Relaxed structures from a DFT study of the L12 Al3Sc(111) / CsCl-type RhAl(110) junction

They can include metastable forms and reference structures, such as a clean host or a free molecule. Learned potentials proposed many of the starting structures, and made any amorphous part.

The stack (Al135Rh60Sc25), relaxed in r2SCAN under constraints:
220
Lattice="10.164 0 0 -5.082 14.5201 0 0 0 34" pbc="T T F"
Al 1.696 0 6.5
Sc 6.778 0 6.5
Al 4.237 1.452 6.5
Al 9.319 1.452 6.5
Sc 1.696 2.904 6.5
Al 6.778 2.904 6.5
Al -0.845 4.356 6.5
Al 4.237 4.356 6.5
Al 1.696 5.808 6.5
Sc 6.778 5.808 6.5
Al -0.845 7.26 6.5
Al 4.237 7.26 6.5
Sc 1.696 8.712 6.5
Al 6.778 8.712 6.5
Al -0.845 10.164 6.5
Al 4.237 10.164 6.5
Sc -3.386 11.616 6.5
Al 1.696 11.616 6.5
Al -0.845 13.068 6.5
Al 4.237 13.068 6.5
Sc 3.39 0 8.85
Al 8.472 0 8.85
Al 0.849 1.452 8.85
Al 5.931 1.452 8.85
Al 3.39 2.904 8.85
Sc 8.472 2.904 8.85
Al 0.849 4.356 8.85
Al 5.931 4.356 8.85
Al -1.692 5.808 8.85
Sc 3.39 5.808 8.85
Al 0.849 7.26 8.85
Al 5.931 7.26 8.85
Sc -1.692 8.712 8.85
Al 3.39 8.712 8.85
Al 0.849 10.164 8.85
Al 5.931 10.164 8.85
Al -1.692 11.616 8.85
Sc 3.39 11.616 8.85
Al -4.233 13.068 8.85
Al 0.849 13.068 8.85
Sc 0.017 -0.001 11.239
Al 5.079 0.005 11.203
Al 2.553 1.452 11.235
Al 7.638 1.46 11.204
Al 0.016 2.905 11.214
Al 2.535 4.354 11.22
Al 7.618 4.355 11.209
Sc -0.005 5.813 11.235
Al 5.07 5.805 11.215
Al 2.536 7.26 11.203
Al 7.619 7.262 11.219
Al -0.004 8.715 11.205
Sc 5.08 8.707 11.247
Al -2.539 10.168 11.216
Al 2.546 10.166 11.206
Sc 0.005 11.623 11.235
Al 5.091 11.615 11.21
Al -2.531 13.073 11.212
Al 2.55 13.068 11.189
Sc 5.083 2.904 11.253
Al 9.349 1.451 13.546
Sc 1.714 14.499 13.525
Al 1.72 0.011 13.611
Al 4.273 1.463 13.613
Sc 1.718 2.925 13.64
Al 6.773 2.889 13.575
Al 4.225 4.348 13.593
Al -0.854 4.366 13.571
Al 1.65 5.83 13.568
Sc 6.752 5.806 13.579
Al -0.852 7.252 13.583
Al 4.205 7.254 13.575
Sc 1.681 8.735 13.554
Al 6.763 8.706 13.596
Al 4.244 10.147 13.587
Al -0.85 10.174 13.568
Sc -3.395 11.624 13.59
Al 1.694 11.621 13.579
Al -0.83 13.067 13.582
Al 4.261 13.078 13.564
Al 8.511 0.087 15.823
Al -1.664 11.598 15.847
Sc 3.488 0.008 15.893
Sc 8.499 2.909 15.859
Al 0.722 4.443 15.947
Al 5.82 4.354 15.94
Sc 3.284 5.776 15.857
Al 5.84 7.329 15.932
Al 0.852 7.375 15.934
Sc -1.67 8.694 15.897
Al 3.426 8.712 15.911
Sc 3.404 11.646 15.862
Al 6.103 1.324 15.951
Al 1.007 1.368 16.001
Al -1.835 5.721 15.993
Al 0.913 10.197 16.015
Al 5.953 10.205 15.99
Al 0.85 12.987 15.976
Al -4.265 13.063 16.011
Al 3.424 2.918 16.136
Rh -0.642 11.532 18.106
Rh 7.737 1.774 18.189
Rh 4.423 4.317 18.205
Rh -0.673 4.374 18.18
Rh 2.678 9.232 18.248
Rh 2.669 1.854 18.308
Al 5.164 1.893 18.342
Al 1.921 4.297 18.332
Al 6.991 4.266 18.334
Rh 1.108 6.701 18.301
Rh 6.14 6.706 18.317
Al 0.135 9.08 18.343
Rh -2.439 9.194 18.346
Al 1.88 11.608 18.345
Rh 4.516 11.558 18.27
Rh -4.018 14.046 18.271
Rh 0.949 14.005 18.26
Al 0.093 1.95 18.369
Al -1.483 6.804 18.373
Al 3.612 6.808 18.439
Al 5.215 9.103 18.359
Al -3.164 11.615 18.369
Al 3.581 13.908 18.352
Al -1.524 13.945 18.554
Al 6.943 0.672 20.399
Rh 9.483 0.679 20.44
Rh 1.008 3.113 20.445
Al 3.559 3.106 20.395
Rh 6.1 3.089 20.434
Al 8.631 3.095 20.357
Al 0.178 5.517 20.393
Al 5.262 5.507 20.401
Rh 7.809 5.51 20.448
Al 6.942 7.943 20.423
Al 1.872 7.957 20.395
Al -1.516 10.373 20.391
Rh 1.008 10.372 20.433
Al 3.57 10.368 20.391
Al 0.179 12.768 20.394
Rh 2.722 12.778 20.443
Al 5.271 12.788 20.404
Al 1.855 0.69 20.453
Rh 4.41 0.691 20.514
Rh 2.728 5.514 20.474
Rh -0.672 7.944 20.463
Rh 4.41 7.957 20.496
Rh 6.102 10.373 20.509
Rh -2.366 12.765 20.523
Rh 7.798 1.893 22.54
Rh -0.673 4.308 22.545
Rh 1.018 6.734 22.549
Al 0.169 1.893 22.57
Rh 2.71 1.902 22.562
Al 5.263 1.898 22.589
Al 1.866 4.315 22.577
Rh 4.412 4.308 22.553
Al 6.951 4.309 22.565
Al -1.521 6.723 22.578
Al 3.56 6.73 22.583
Rh 6.106 6.726 22.556
Rh -2.356 9.142 22.56
Al 0.178 9.158 22.577
Rh 2.707 9.158 22.553
Al 5.258 9.159 22.592
Al -3.221 11.56 22.602
Rh -0.669 11.568 22.558
Al 1.863 11.568 22.572
Rh 4.394 11.582 22.56
Rh -4.07 13.995 22.567
Al -1.517 13.994 22.599
Rh 1.029 13.987 22.553
Al 3.561 13.996 22.576
Al 1.867 0.682 24.678
Rh 4.408 0.682 24.678
Al 6.949 0.682 24.678
Rh 9.49 0.682 24.678
Rh 1.02 3.102 24.678
Al 3.561 3.102 24.678
Rh 6.102 3.102 24.678
Al 8.643 3.102 24.678
Al 0.173 5.522 24.678
Rh 2.714 5.522 24.678
Al 5.255 5.522 24.678
Rh 7.796 5.522 24.678
Rh -0.674 7.942 24.678
Al 1.867 7.942 24.678
Rh 4.408 7.942 24.678
Al 6.949 7.942 24.678
Al -1.521 10.362 24.678
Rh 1.02 10.362 24.678
Al 3.561 10.362 24.678
Rh 6.102 10.362 24.678
Rh -2.368 12.782 24.678
Al 0.173 12.782 24.678
Rh 2.714 12.782 24.678
Al 5.255 12.782 24.678
Al 0.173 1.892 26.799
Rh 2.714 1.892 26.799
Al 5.255 1.892 26.799
Rh 7.796 1.892 26.799
Rh -0.674 4.312 26.799
Al 1.867 4.312 26.799
Rh 4.408 4.312 26.799
Al 6.949 4.312 26.799
Al -1.521 6.732 26.799
Rh 1.02 6.732 26.799
Al 3.561 6.732 26.799
Rh 6.102 6.732 26.799
Rh -2.368 9.152 26.799
Al 0.173 9.152 26.799
Rh 2.714 9.152 26.799
Al 5.255 9.152 26.799
Al -3.215 11.572 26.799
Rh -0.674 11.572 26.799
Al 1.867 11.572 26.799
Rh 4.408 11.572 26.799
Rh -4.062 13.992 26.799
Al -1.521 13.992 26.799
Rh 1.02 13.992 26.799
Al 3.561 13.992 26.799

The stack (Al135Rh60Sc25), relaxed in r2SCAN under constraints:
220
Lattice="10.164 0 0 -5.082 14.5201 0 0 0 34" pbc="T T F"
Al 1.696 0 6.5
Sc 6.778 0 6.5
Al 4.237 1.452 6.5
Al 9.319 1.452 6.5
Sc 1.696 2.904 6.5
Al 6.778 2.904 6.5
Al -0.845 4.356 6.5
Al 4.237 4.356 6.5
Al 1.696 5.808 6.5
Sc 6.778 5.808 6.5
Al -0.845 7.26 6.5
Al 4.237 7.26 6.5
Sc 1.696 8.712 6.5
Al 6.778 8.712 6.5
Al -0.845 10.164 6.5
Al 4.237 10.164 6.5
Sc -3.386 11.616 6.5
Al 1.696 11.616 6.5
Al -0.845 13.068 6.5
Al 4.237 13.068 6.5
Sc 3.39 0 8.85
Al 8.472 0 8.85
Al 0.849 1.452 8.85
Al 5.931 1.452 8.85
Al 3.39 2.904 8.85
Sc 8.472 2.904 8.85
Al 0.849 4.356 8.85
Al 5.931 4.356 8.85
Al -1.692 5.808 8.85
Sc 3.39 5.808 8.85
Al 0.849 7.26 8.85
Al 5.931 7.26 8.85
Sc -1.692 8.712 8.85
Al 3.39 8.712 8.85
Al 0.849 10.164 8.85
Al 5.931 10.164 8.85
Al -1.692 11.616 8.85
Sc 3.39 11.616 8.85
Al -4.233 13.068 8.85
Al 0.849 13.068 8.85
Al 2.541 1.447 11.207
Al 7.617 1.446 11.208
Al -0.002 2.905 11.199
Sc 5.076 2.899 11.248
Al 2.54 4.358 11.204
Al 7.617 4.353 11.211
Sc 0.005 5.815 11.236
Al 5.086 5.808 11.212
Al -2.532 7.262 11.215
Al 2.552 7.261 11.203
Al 0.007 8.718 11.208
Sc 5.097 8.712 11.247
Al -2.528 10.165 11.23
Al 2.556 10.172 11.213
Al 5.1 11.613 11.208
Al -2.542 13.071 11.217
Al 2.534 13.071 11.201
Al -0.013 14.517 11.216
Sc 5.082 14.517 11.229
Sc 0.001 11.619 11.258
Al 9.315 1.448 13.539
Sc 1.673 2.915 13.55
Al 1.666 0.026 13.574
Al 4.219 1.452 13.595
Al 6.745 2.876 13.584
Al 4.21 4.345 13.58
Al -0.854 4.372 13.562
Al 1.694 5.814 13.575
Sc 6.767 5.772 13.586
Al -0.819 7.25 13.583
Al 4.274 7.26 13.586
Sc 1.739 8.708 13.558
Al 6.798 8.715 13.603
Al -0.824 10.179 13.603
Al 4.275 10.157 13.574
Al 1.681 11.611 13.585
Sc -3.372 11.65 13.615
Al -0.859 13.071 13.612
Al 4.23 13.071 13.56
Sc 1.669 14.516 13.576
Sc 8.461 2.89 15.836
Al 3.408 14.453 15.823
Al 3.403 2.919 15.885
Al -1.688 5.815 15.894
Sc 3.374 5.835 15.899
Al 0.89 7.213 15.92
Al 5.997 7.224 15.913
Sc -1.588 8.718 15.876
Sc 3.385 11.609 15.872
Al -4.372 13.197 15.943
Sc -1.771 14.513 15.88
Al 5.956 1.454 16.041
Al 0.871 1.559 15.963
Al 5.859 4.243 15.984
Al 0.791 4.32 15.997
Al 3.482 8.794 15.981
Al 0.976 10.091 15.955
Al 6.046 10.123 15.961
Al 0.704 13.145 16
Al -1.733 11.569 16.117
Rh 0.725 0.421 18.172
Rh 2.352 2.901 18.19
Rh 7.343 2.88 18.248
Rh -0.975 5.217 18.201
Rh -2.733 10.131 18.233
Rh 2.361 10.095 18.206
Rh 4.111 12.673 18.203
Rh 5.7 0.401 18.303
Al -0.181 2.839 18.324
Al 4.857 2.826 18.347
Rh 4.127 5.256 18.338
Al 1.567 5.367 18.345
Rh 0.583 7.74 18.329
Rh 5.716 7.75 18.292
Al -0.231 10.145 18.324
Al 4.854 10.182 18.329
Rh -0.985 12.597 18.279
Al 8.249 0.529 18.376
Al 6.638 5.337 18.377
Al -1.923 7.64 18.432
Al 3.166 7.66 18.366
Al -3.484 12.539 18.361
Al 1.585 12.5 18.37
Al 3.201 0.494 18.555
Al 1.504 1.674 20.386
Al 6.579 1.662 20.409
Rh 9.134 1.668 20.428
Rh 0.67 4.079 20.427
Al 3.207 4.075 20.398
Al 8.285 4.077 20.374
Al -0.184 6.487 20.398
Al 4.91 6.506 20.412
Al 1.51 8.934 20.394
Rh 4.048 8.935 20.445
Al 6.588 8.937 20.401
Al -1.87 11.342 20.393
Rh 0.67 11.339 20.444
Al 3.215 11.351 20.363
Rh 5.746 11.359 20.441
Al 4.906 13.78 20.399
Rh 4.052 1.679 20.523
Rh 5.753 4.071 20.5
Rh 2.363 6.501 20.465
Rh 7.447 6.489 20.49
Rh -1.044 8.931 20.479
Rh -2.733 13.757 20.506
Al -0.176 13.753 20.454
Rh 2.367 13.766 20.451
Rh 0.656 0.462 22.549
Rh 0.669 7.713 22.548
Rh 2.359 10.138 22.544
Rh 4.051 12.554 22.542
Al 3.202 0.455 22.597
Rh 5.755 0.452 22.566
Al 8.29 0.453 22.575
Al -0.178 2.88 22.568
Rh 2.351 2.881 22.555
Al 4.907 2.886 22.6
Rh 7.457 2.864 22.554
Rh -1.023 5.289 22.551
Al 1.508 5.289 22.574
Rh 4.045 5.302 22.557
Al 6.593 5.286 22.587
Al -1.873 7.717 22.583
Al 3.209 7.722 22.575
Rh 5.747 7.717 22.554
Rh -2.729 10.139 22.552
Al -0.181 10.133 22.576
Al 4.897 10.135 22.567
Rh -1.029 12.547 22.562
Al -3.579 12.55 22.589
Al 1.513 12.552 22.572
Al 1.512 1.665 24.676
Rh 4.053 1.665 24.676
Al 6.594 1.665 24.676
Rh 9.135 1.665 24.676
Rh 0.665 4.085 24.676
Al 3.206 4.085 24.676
Rh 5.747 4.085 24.676
Al 8.288 4.085 24.676
Al -0.182 6.505 24.676
Rh 2.359 6.505 24.676
Al 4.9 6.505 24.676
Rh 7.441 6.505 24.676
Rh -1.029 8.925 24.676
Al 1.512 8.925 24.676
Rh 4.053 8.925 24.676
Al 6.594 8.925 24.676
Al -1.876 11.345 24.676
Rh 0.665 11.345 24.676
Al 3.206 11.345 24.676
Rh 5.747 11.345 24.676
Rh -2.723 13.765 24.676
Al -0.182 13.765 24.676
Rh 2.359 13.765 24.676
Al 4.9 13.765 24.676
Rh 0.665 0.455 26.797
Al 3.206 0.455 26.797
Rh 5.747 0.455 26.797
Al 8.288 0.455 26.797
Al -0.182 2.875 26.797
Rh 2.359 2.875 26.797
Al 4.9 2.875 26.797
Rh 7.441 2.875 26.797
Rh -1.029 5.295 26.797
Al 1.512 5.295 26.797
Rh 4.053 5.295 26.797
Al 6.594 5.295 26.797
Al -1.876 7.715 26.797
Rh 0.665 7.715 26.797
Al 3.206 7.715 26.797
Rh 5.747 7.715 26.797
Rh -2.723 10.135 26.797
Al -0.182 10.135 26.797
Rh 2.359 10.135 26.797
Al 4.9 10.135 26.797
Al -3.57 12.555 26.797
Rh -1.029 12.555 26.797
Al 1.512 12.555 26.797
Rh 4.053 12.555 26.797

The stack (Al135Rh60Sc25), relaxed in r2SCAN under constraints:
220
Lattice="10.164 0 0 -5.082 14.5201 0 0 0 34" pbc="T T F"
Al 1.696 0 6.5
Sc 6.778 0 6.5
Al 4.237 1.452 6.5
Al 9.319 1.452 6.5
Sc 1.696 2.904 6.5
Al 6.778 2.904 6.5
Al -0.845 4.356 6.5
Al 4.237 4.356 6.5
Al 1.696 5.808 6.5
Sc 6.778 5.808 6.5
Al -0.845 7.26 6.5
Al 4.237 7.26 6.5
Sc 1.696 8.712 6.5
Al 6.778 8.712 6.5
Al -0.845 10.164 6.5
Al 4.237 10.164 6.5
Sc -3.386 11.616 6.5
Al 1.696 11.616 6.5
Al -0.845 13.068 6.5
Al 4.237 13.068 6.5
Sc 3.39 0 8.85
Al 8.472 0 8.85
Al 0.849 1.452 8.85
Al 5.931 1.452 8.85
Al 3.39 2.904 8.85
Sc 8.472 2.904 8.85
Al 0.849 4.356 8.85
Al 5.931 4.356 8.85
Al -1.692 5.808 8.85
Sc 3.39 5.808 8.85
Al 0.849 7.26 8.85
Al 5.931 7.26 8.85
Sc -1.692 8.712 8.85
Al 3.39 8.712 8.85
Al 0.849 10.164 8.85
Al 5.931 10.164 8.85
Al -1.692 11.616 8.85
Sc 3.39 11.616 8.85
Al -4.233 13.068 8.85
Al 0.849 13.068 8.85
Al 2.544 1.446 11.206
Al 7.616 1.444 11.206
Al -0.002 2.905 11.195
Sc 5.074 2.9 11.245
Al 2.539 4.361 11.201
Al 7.613 4.353 11.209
Sc 0.003 5.815 11.233
Al 5.084 5.809 11.212
Al -2.534 7.26 11.217
Al 2.55 7.263 11.206
Al 0.007 8.719 11.21
Sc 5.094 8.714 11.248
Al -2.529 10.163 11.228
Al 2.554 10.171 11.217
Al 5.098 11.612 11.208
Al -2.539 13.071 11.215
Al 2.535 13.073 11.203
Sc -5.081 14.516 11.227
Al -0.009 14.517 11.22
Sc 0.003 11.619 11.26
Al 9.321 1.455 13.531
Sc 1.674 2.913 13.538
Al 1.68 0.024 13.57
Sc 6.771 0.001 13.592
Al 4.23 1.458 13.599
Al 6.743 2.875 13.569
Al 4.202 4.348 13.571
Al -0.856 4.374 13.553
Al 1.694 5.817 13.568
Sc 6.766 5.767 13.591
Al -0.817 7.245 13.584
Al 4.271 7.261 13.589
Sc 1.736 8.715 13.57
Al 6.787 8.71 13.603
Al -0.833 10.177 13.6
Al 4.267 10.157 13.585
Sc -3.375 11.642 13.603
Al 1.686 11.616 13.59
Al -0.852 13.075 13.614
Al 4.235 13.065 13.567
Sc 8.432 2.904 15.815
Al 3.513 14.492 15.825
Sc 3.336 0.014 15.877
Al 3.358 2.935 15.897
Al 0.766 4.31 15.949
Al -1.685 5.823 15.921
Sc 3.382 5.835 15.895
Al 0.908 7.233 15.929
Al 6.016 7.212 15.92
Sc -1.605 8.706 15.869
Sc 3.364 11.607 15.899
Al -4.333 13.175 15.893
Al 0.873 1.556 15.959
Al 5.828 4.19 15.953
Al 3.457 8.769 16.023
Al 0.927 10.128 15.962
Al 6.008 10.136 15.962
Al 0.711 13.148 15.994
Al 5.984 1.414 16.087
Al -1.753 11.554 16.095
Rh 0.514 0.265 18.059
Rh 2.201 2.728 18.172
Rh 7.2 2.739 18.221
Rh -1.127 5.075 18.228
Rh -2.879 9.987 18.233
Rh 2.22 9.971 18.225
Rh 5.529 0.252 18.292
Al -0.328 2.707 18.331
Al 4.71 2.671 18.341
Rh 3.946 5.087 18.338
Al 1.414 5.233 18.346
Rh 0.413 7.609 18.336
Rh 5.51 7.598 18.285
Al -0.369 10.019 18.326
Al 4.714 10.04 18.326
Rh -1.166 12.466 18.322
Rh 3.946 12.52 18.264
Al 8.055 0.364 18.381
Al 6.47 5.196 18.379
Al -2.104 7.497 18.377
Al 2.98 7.528 18.361
Al 1.409 12.35 18.378
Al -3.665 12.382 18.368
Al 3.005 0.33 18.556
Al 1.333 1.526 20.38
Al 6.414 1.519 20.404
Rh 8.969 1.525 20.42
Rh 0.513 3.929 20.427
Al 3.042 3.923 20.402
Al 8.12 3.934 20.377
Al -0.353 6.345 20.397
Al 4.739 6.355 20.408
Al 1.342 8.792 20.395
Rh 3.881 8.789 20.449
Al 6.42 8.789 20.387
Al -2.037 11.196 20.4
Al 3.05 11.206 20.376
Al 4.74 13.646 20.407
Rh 3.884 1.528 20.516
Rh 5.59 3.919 20.491
Rh 2.197 6.355 20.467
Rh 7.279 6.351 20.475
Rh -1.215 8.785 20.472
Rh 0.503 11.198 20.455
Rh 5.583 11.212 20.452
Rh -2.913 13.618 20.51
Al -0.343 13.615 20.465
Rh 2.196 13.627 20.462
Rh -1.19 5.145 22.548
Rh 0.501 7.568 22.547
Rh 2.191 9.992 22.548
Rh 3.883 12.41 22.545
Rh 0.487 0.32 22.55
Al 3.035 0.311 22.597
Rh 5.587 0.311 22.569
Al 8.123 0.311 22.576
Al -0.345 2.735 22.567
Rh 2.187 2.735 22.554
Al 4.741 2.74 22.597
Rh 7.29 2.721 22.554
Al 1.342 5.144 22.575
Al 6.428 5.143 22.58
Rh 3.881 5.155 22.555
Al -2.04 7.573 22.578
Al 3.043 7.577 22.575
Rh 5.582 7.57 22.551
Rh -2.897 9.992 22.552
Al -0.351 9.986 22.574
Al 4.73 9.987 22.569
Al -3.746 12.405 22.594
Rh -1.197 12.403 22.566
Al 1.345 12.407 22.578
Al 1.345 1.52 24.676
Rh 3.886 1.52 24.676
Al 6.427 1.52 24.676
Rh 8.968 1.52 24.676
Rh 0.498 3.94 24.676
Al 3.039 3.94 24.676
Rh 5.58 3.94 24.676
Al 8.121 3.94 24.676
Al -0.349 6.36 24.676
Rh 2.192 6.36 24.676
Al 4.733 6.36 24.676
Rh 7.274 6.36 24.676
Rh -1.196 8.78 24.676
Al 1.345 8.78 24.676
Rh 3.886 8.78 24.676
Al 6.427 8.78 24.676
Al -2.043 11.2 24.676
Rh 0.498 11.2 24.676
Al 3.039 11.2 24.676
Rh 5.58 11.2 24.676
Rh -2.89 13.62 24.676
Al -0.349 13.62 24.676
Rh 2.192 13.62 24.676
Al 4.733 13.62 24.676
Rh 0.498 0.31 26.798
Al 3.039 0.31 26.798
Rh 5.58 0.31 26.798
Al 8.121 0.31 26.798
Al -0.349 2.73 26.798
Rh 2.192 2.73 26.798
Al 4.733 2.73 26.798
Rh 7.274 2.73 26.798
Rh -1.196 5.15 26.798
Al 1.345 5.15 26.798
Rh 3.886 5.15 26.798
Al 6.427 5.15 26.798
Al -2.043 7.57 26.798
Rh 0.498 7.57 26.798
Al 3.039 7.57 26.798
Rh 5.58 7.57 26.798
Rh -2.89 9.99 26.798
Al -0.349 9.99 26.798
Rh 2.192 9.99 26.798
Al 4.733 9.99 26.798
Al -3.737 12.41 26.798
Rh -1.196 12.41 26.798
Al 1.345 12.41 26.798
Rh 3.886 12.41 26.798

The stack (Al134Rh59Sc25), relaxed in r2SCAN under constraints:
218
Lattice="10.164 0 0 -5.082 14.5201 0 0 0 34" pbc="T T F"
Al 1.696 0 6.5
Sc 6.778 0 6.5
Al 4.237 1.452 6.5
Al 9.319 1.452 6.5
Sc 1.696 2.904 6.5
Al 6.778 2.904 6.5
Al -0.845 4.356 6.5
Al 4.237 4.356 6.5
Al 1.696 5.808 6.5
Sc 6.778 5.808 6.5
Al -0.845 7.26 6.5
Al 4.237 7.26 6.5
Sc 1.696 8.712 6.5
Al 6.778 8.712 6.5
Al -0.845 10.164 6.5
Al 4.237 10.164 6.5
Sc -3.386 11.616 6.5
Al 1.696 11.616 6.5
Al -0.845 13.068 6.5
Al 4.237 13.068 6.5
Sc 3.39 0 8.85
Al 8.472 0 8.85
Al 0.849 1.452 8.85
Al 5.931 1.452 8.85
Al 3.39 2.904 8.85
Sc 8.472 2.904 8.85
Al 0.849 4.356 8.85
Al 5.931 4.356 8.85
Al -1.692 5.808 8.85
Sc 3.39 5.808 8.85
Al 0.849 7.26 8.85
Al 5.931 7.26 8.85
Sc -1.692 8.712 8.85
Al 3.39 8.712 8.85
Al 0.849 10.164 8.85
Al 5.931 10.164 8.85
Al -1.692 11.616 8.85
Sc 3.39 11.616 8.85
Al -4.233 13.068 8.85
Al 0.849 13.068 8.85
Al 2.548 1.433 11.23
Al 7.612 1.439 11.199
Al -0.001 2.9 11.189
Al 2.53 4.351 11.19
Al 7.596 4.354 11.197
Sc -0.003 5.812 11.214
Al 5.075 5.806 11.202
Al 2.548 7.268 11.19
Al 7.619 7.257 11.212
Al 0.008 8.724 11.196
Sc 5.09 8.725 11.247
Al -2.522 10.17 11.212
Al 2.557 10.181 11.214
Al 5.104 11.621 11.211
Al -2.519 13.079 11.228
Al 2.547 13.074 11.207
Sc -5.068 14.516 11.238
Al -0.009 14.515 11.244
Sc 5.058 2.886 11.253
Sc 0.018 11.629 11.277
Al 9.337 1.457 13.539
Sc 1.659 2.924 13.53
Al 6.721 2.862 13.538
Al 4.173 4.332 13.547
Al -0.883 4.376 13.519
Al 1.675 5.829 13.528
Sc 1.725 8.732 13.534
Sc 6.823 0.001 13.569
Sc 6.737 5.764 13.587
Al -0.825 7.248 13.552
Al 4.255 7.276 13.564
Al 6.772 8.704 13.583
Al -0.822 10.182 13.588
Al 4.258 10.172 13.628
Sc -3.348 11.618 13.558
Al 1.725 11.635 13.649
Al 4.258 13.04 13.587
Al 1.751 0.031 13.662
Al -0.825 13.107 13.711
Al 4.229 1.435 13.759
Al 8.664 0.039 15.803
Sc 8.36 2.945 15.787
Al 0.688 4.335 15.838
Sc 3.356 5.818 15.818
Sc -1.639 8.669 15.835
Al -4.239 13.096 15.811
Al 5.722 4.138 15.86
Al -1.687 5.809 15.91
Al 5.994 7.221 15.927
Al 0.917 7.309 15.852
Al 0.863 1.507 15.961
Al 3.245 2.962 16.002
Al 3.394 8.739 15.995
Al 0.93 10.194 15.96
Al 5.984 10.177 15.965
Al -1.711 11.528 15.954
Sc 3.453 11.647 16.045
Al 0.863 13.107 16.011
Al 5.999 1.314 16.07
Sc -1.764 14.486 16.454
Rh -4.81 14.392 17.907
Rh -1.168 4.707 18.133
Rh 2.11 2.328 18.158
Rh 7.169 2.337 18.17
Rh 3.888 4.681 18.175
Rh 0.371 7.194 18.249
Rh -2.961 9.613 18.18
Rh 2.138 9.61 18.173
Rh 0.41 14.409 18.215
Al 4.624 2.246 18.3
Al -0.421 2.317 18.276
Al 1.378 4.786 18.316
Al 6.434 4.801 18.32
Al -2.17 7.162 18.272
Al 2.928 7.194 18.307
Rh 5.434 7.19 18.286
Al -0.424 9.643 18.302
Al 4.646 9.681 18.287
Rh -1.221 12.049 18.259
Al 1.345 11.972 18.323
Al -3.782 12.051 18.252
Al 2.878 14.354 18.317
Al 1.281 1.065 20.209
Al 4.642 13.191 20.223
Al 6.33 1.115 20.334
Rh 8.89 1.097 20.331
Al 2.983 3.51 20.32
Al 8.061 3.535 20.302
Al -0.419 5.943 20.319
Al 4.663 5.944 20.337
Al 1.27 8.401 20.319
Al 6.352 8.406 20.321
Al -2.117 10.824 20.311
Al 2.993 10.839 20.278
Rh -2.999 13.236 20.347
Al -0.455 13.255 20.329
Rh 3.794 1.111 20.395
Rh 0.439 3.519 20.361
Rh 5.524 3.534 20.392
Rh 2.133 5.955 20.383
Rh 7.224 5.965 20.39
Rh -1.278 8.39 20.388
Rh 3.801 8.404 20.391
Rh 0.44 10.813 20.398
Rh 5.51 10.811 20.378
Rh 2.107 13.221 20.415
Rh -4.67 14.44 22.445
Al -0.419 2.32 22.469
Rh 2.107 2.33 22.464
Al 4.649 2.318 22.47
Rh 7.213 2.324 22.462
Rh -1.263 4.744 22.462
Al 1.273 4.741 22.488
Al 6.356 4.745 22.488
Rh 3.811 4.751 22.468
Al -2.109 7.177 22.493
Rh 0.43 7.166 22.46
Al 2.972 7.181 22.491
Rh 5.512 7.174 22.466
Rh -2.955 9.595 22.475
Al -0.419 9.594 22.486
Rh 2.121 9.595 22.473
Al 4.665 9.602 22.487
Al -3.805 12.035 22.457
Rh -1.272 12.017 22.467
Al 1.271 12.014 22.5
Rh 3.817 12.016 22.46
Al -2.133 14.431 22.472
Rh 0.417 14.434 22.492
Al 2.967 14.431 22.488
Al 1.272 1.122 24.584
Rh 3.813 1.122 24.584
Al 6.354 1.122 24.584
Rh 8.895 1.122 24.584
Rh 0.425 3.542 24.584
Al 2.966 3.542 24.584
Rh 5.507 3.542 24.584
Al 8.048 3.542 24.584
Al -0.422 5.962 24.584
Rh 2.119 5.962 24.584
Al 4.66 5.962 24.584
Rh 7.201 5.962 24.584
Rh -1.269 8.382 24.584
Al 1.272 8.382 24.584
Rh 3.813 8.382 24.584
Al 6.354 8.382 24.584
Al -2.116 10.802 24.584
Rh 0.425 10.802 24.584
Al 2.966 10.802 24.584
Rh 5.507 10.802 24.584
Rh -2.963 13.222 24.584
Al -0.422 13.222 24.584
Rh 2.119 13.222 24.584
Al 4.66 13.222 24.584
Al -0.422 2.332 26.705
Rh 2.119 2.332 26.705
Al 4.66 2.332 26.705
Rh 7.201 2.332 26.705
Rh -1.269 4.752 26.705
Al 1.272 4.752 26.705
Rh 3.813 4.752 26.705
Al 6.354 4.752 26.705
Al -2.116 7.172 26.705
Rh 0.425 7.172 26.705
Al 2.966 7.172 26.705
Rh 5.507 7.172 26.705
Rh -2.963 9.592 26.705
Al -0.422 9.592 26.705
Rh 2.119 9.592 26.705
Al 4.66 9.592 26.705
Al -3.81 12.012 26.705
Rh -1.269 12.012 26.705
Al 1.272 12.012 26.705
Rh 3.813 12.012 26.705
Rh -4.657 14.432 26.705
Al -2.116 14.432 26.705
Rh 0.425 14.432 26.705
Al 2.966 14.432 26.705
